Relaxed surfaces of Ti2B2O7 (C2/m)

Miller indices refer to the conventional cell with roughly a = 6.1 Å, b = 8.0 Å, c = 4.3 Å, beta = 102.7°. A slab's termination, or an adsorbate's site, needn't be the most stable one. Unless it was free, the lattice is the bulk crystal's, which may come from another functional.

A (11-1) slab (6 B, 21 O and 6 Ti atoms), relaxed in r2SCAN:
33
Lattice="4.9403 0 0 -1.8105 5.7745 0 0 0 24.1041" pbc="T T F"
O 4.054 1.338 7.513
O 0.194 3.931 7.462
O 1.673 0.539 7.804
B -0.546 4.971 7.946
Ti 0.559 2.225 8.076
O 3.262 4.845 8.655
Ti 3.151 0.975 9.077
O 2.233 2.717 9.071
B 2.555 4.063 9.615
O -0.2 1.859 9.769
O 1.325 4.906 9.834
O 1.682 0.779 10.78
O 3.323 3.97 10.893
B 0.561 1.689 11.088
Ti 0.075 4.779 11.406
O 1.031 3.025 11.479
O -0.304 1.223 12.052
O 1.489 5.196 12.625
Ti 2.446 3.441 12.698
B 3.77 0.756 13.016
O -0.802 4.251 13.211
O 2.65 1.667 13.324
O 4.532 0.587 14.335
O 1.196 3.314 14.27
B -0.034 4.157 14.489
Ti 1.18 1.471 15.027
O 0.288 5.504 15.033
O -0.742 3.375 15.449
Ti 3.772 0.221 16.028
B 3.067 3.249 16.158
O 2.659 1.907 16.301
O 0.277 1.107 16.591
O 2.327 4.289 16.642

A (11-1) slab (6 B, 21 O and 6 Ti atoms), relaxed in r2SCAN with the first 11 atoms held:
33
Lattice="4.9403 0 0 -1.8105 5.7745 0 0 0 26.2341" pbc="T T F"
O 1.081 3.232 11.862
O 4.539 0.631 11.99
B -0.094 4.131 12.104
Ti 1.295 1.414 12.462
O 0.4 5.479 12.526
O -0.913 3.668 13.117
O 2.714 1.858 13.708
Ti 3.629 0.149 13.772
B 3.207 3.206 14.131
O 0.384 0.931 14.244
O 2.033 4.105 14.372
O 1.436 0.594 8.495
O 3.427 3.78 8.592
O 1.066 2.976 8.867
B 0.69 1.618 9.003
Ti -0.064 4.646 9.11
O -0.416 1.467 9.739
Ti 2.493 3.44 10.187
O 1.604 5.165 10.159
B 3.776 0.732 10.693
O -0.824 4.293 10.824
O 2.562 1.596 10.903
O 0.551 5.741 15.331
O 3.937 3.044 15.41
B 1.148 0.83 15.541
Ti 0.621 3.896 16.047
O 1.51 2.172 16.075
O 0.4 0.096 16.495
Ti 3.178 2.691 17.124
B 2.424 5.719 17.231
O 2.048 4.361 17.367
O -0.314 3.557 17.642
O 3.488 0.968 17.739

A (100) slab (8 B, 28 O and 8 Ti atoms), relaxed in r2SCAN:
44
Lattice="4.2701 0 0 0 7.7901 0 0 0 26.3242" pbc="T T F"
O 3.736 1.182 7.626
O 3.736 6.608 7.626
O 3.403 3.895 7.946
B 3.128 0 7.969
O 1.956 0 8.662
Ti 4.124 2.478 8.82
Ti 4.124 5.312 8.82
O 1.175 3.895 9.224
B 1.442 0 9.992
O 0.614 1.216 10.229
O 0.614 6.574 10.229
O 2.949 2.704 10.324
O 2.949 5.087 10.324
B 2.034 3.895 10.418
O 2.561 0 10.974
O 1.247 3.895 11.553
Ti 3.622 1.469 11.701
Ti 3.622 6.321 11.701
O 0.337 0 12.473
B 0.727 3.895 12.846
O 4.146 2.694 13.068
O 4.146 5.096 13.068
O 2.281 1.201 13.256
O 2.281 6.589 13.256
B 1.429 0 13.478
O 1.819 3.895 13.852
Ti 2.805 2.426 14.623
Ti 2.805 5.364 14.623
O 0.91 0 14.771
O 3.865 3.895 15.35
B 0.123 0 15.906
O 3.478 1.192 16
O 3.478 6.599 16
O 1.542 2.679 16.096
O 1.542 5.111 16.096
B 0.715 3.895 16.332
O 0.982 0 17.101
Ti 2.302 1.417 17.504
Ti 2.302 6.373 17.504
O 0.2 3.895 17.662
O 3.024 0 18.378
B 3.298 3.895 18.356
O 2.69 2.713 18.698
O 2.69 5.077 18.698

A (111) slab (8 B, 28 O and 8 Ti atoms), relaxed in r2SCAN with the first 20 atoms held:
44
Lattice="4.9403 0 0 0.5925 6.9503 0 0 0 25.5769" pbc="T T F"
O 1.69 0.365 10.764
Ti 3.629 5.759 10.813
B 3.816 2.618 11.027
O 4.539 3.931 11.064
O 4.636 1.554 11.357
O 5.325 6.128 11.649
B 0.515 0.49 11.687
O 2.642 2.743 11.949
Ti 1.295 4.299 11.901
O 2.714 5.478 12.499
O 1.009 0.738 13.078
O 1.081 3.473 13.628
Ti 2.427 1.917 13.676
O 3.338 0.089 13.928
B 3.207 5.726 13.89
O 4.027 4.662 14.22
O 4.123 2.286 14.512
B 4.846 3.598 14.55
Ti 0.094 0.457 14.764
O 2.033 5.852 14.813
O 3.176 1.632 7.392
O 2.814 4.249 7.901
O 0.669 0.14 8.141
Ti 4.1 3.008 8.114
O 0.475 4.854 8.263
B 5.243 6.205 8.462
O 1.056 2.754 8.73
B 1.677 4.13 8.744
Ti 2.08 1.111 8.822
O 4.067 6.565 9.109
O 3.359 2.393 9.671
O 2.087 4.609 10.129
O 1.636 1.607 15.448
O 0.363 3.823 15.906
O 5.188 6.602 16.468
B 2.045 2.086 16.833
O 2.666 3.463 16.847
Ti 1.642 5.105 16.755
B 3.42 0.012 17.115
O 3.247 1.362 17.314
O 3.053 6.076 17.435
Ti 4.563 3.208 17.463
O 0.909 1.967 17.676
O 0.547 4.585 18.184

A (132) slab (14 B, 49 O and 14 Ti atoms), relaxed in r2SCAN with the first 33 atoms held:
77
Lattice="6.9755 0 0 3.0909 9.42 0 0 0 24.2731" pbc="T T F"
O 3.004 6.56 10.343
O 1.286 2.915 10.364
O 0.837 0.393 10.452
Ti 2.582 1.482 10.535
O 5.453 0.021 10.64
B 6.443 0.985 10.601
Ti 4.44 7.979 10.745
B 7.553 8.476 10.679
O 6.184 9.068 10.828
O 4.018 2.901 10.937
O 5.735 6.546 10.916
O 6.469 1.829 11.84
O 7.393 5.083 11.949
O 7.842 7.605 11.861
Ti 2.162 6.172 12.032
O 5.033 4.71 12.137
B 6.024 5.674 12.098
Ti 7.904 3.248 12.241
B 4.043 3.746 12.175
O 2.674 4.337 12.324
O 2.224 1.815 12.412
O 3.598 7.591 12.434
O 6.049 6.519 13.336
O 3.882 0.352 13.445
O 4.332 2.874 13.357
Ti 5.627 1.441 13.528
B 2.513 0.944 13.594
O 4.614 9.399 13.633
Ti 7.485 7.938 13.738
B 3.623 8.435 13.672
O 9.229 9.027 13.821
O 7.063 2.86 13.93
O 8.78 6.505 13.909
O 2.385 0.111 7.266
O 6.982 6.854 7.278
O 4.745 0.335 7.391
O 5.198 3.001 7.43
O 3.185 9.199 7.635
B 3.502 0.699 7.768
Ti 6.497 1.734 7.778
Ti 8.387 7.829 7.802
B 4.48 8.835 7.901
O 0.955 2.796 7.972
O 2.637 6.528 7.979
O 3.328 1.675 8.767
O 4.818 7.863 8.811
O 4.573 5.281 8.877
Ti 6.266 6.249 8.931
Ti 4.451 3.359 9.04
O 2.604 4.32 8.987
B 3.144 5.72 9.017
B 1.245 3.73 9.062
O 7.216 4.763 9.154
O 6.041 1.94 9.498
O 7.58 7.66 9.469
O 2.487 1.76 14.804
O 4.025 7.48 14.775
O 2.85 4.657 15.119
B 8.821 5.69 15.211
Ti 5.615 6.061 15.233
Ti 3.801 3.171 15.342
B 6.923 3.7 15.257
O 7.462 5.1 15.286
O 5.493 4.139 15.396
O 5.249 1.557 15.462
O 6.739 7.745 15.506
O 7.429 2.892 16.294
O 9.111 6.624 16.301
B 5.587 0.585 16.372
Ti 1.679 1.591 16.471
Ti 3.569 7.686 16.495
B 6.564 8.721 16.505
O 6.881 0.221 16.638
O 4.869 6.419 16.844
O 5.322 9.085 16.882
O 3.085 2.566 16.995
O 7.682 9.309 17.007
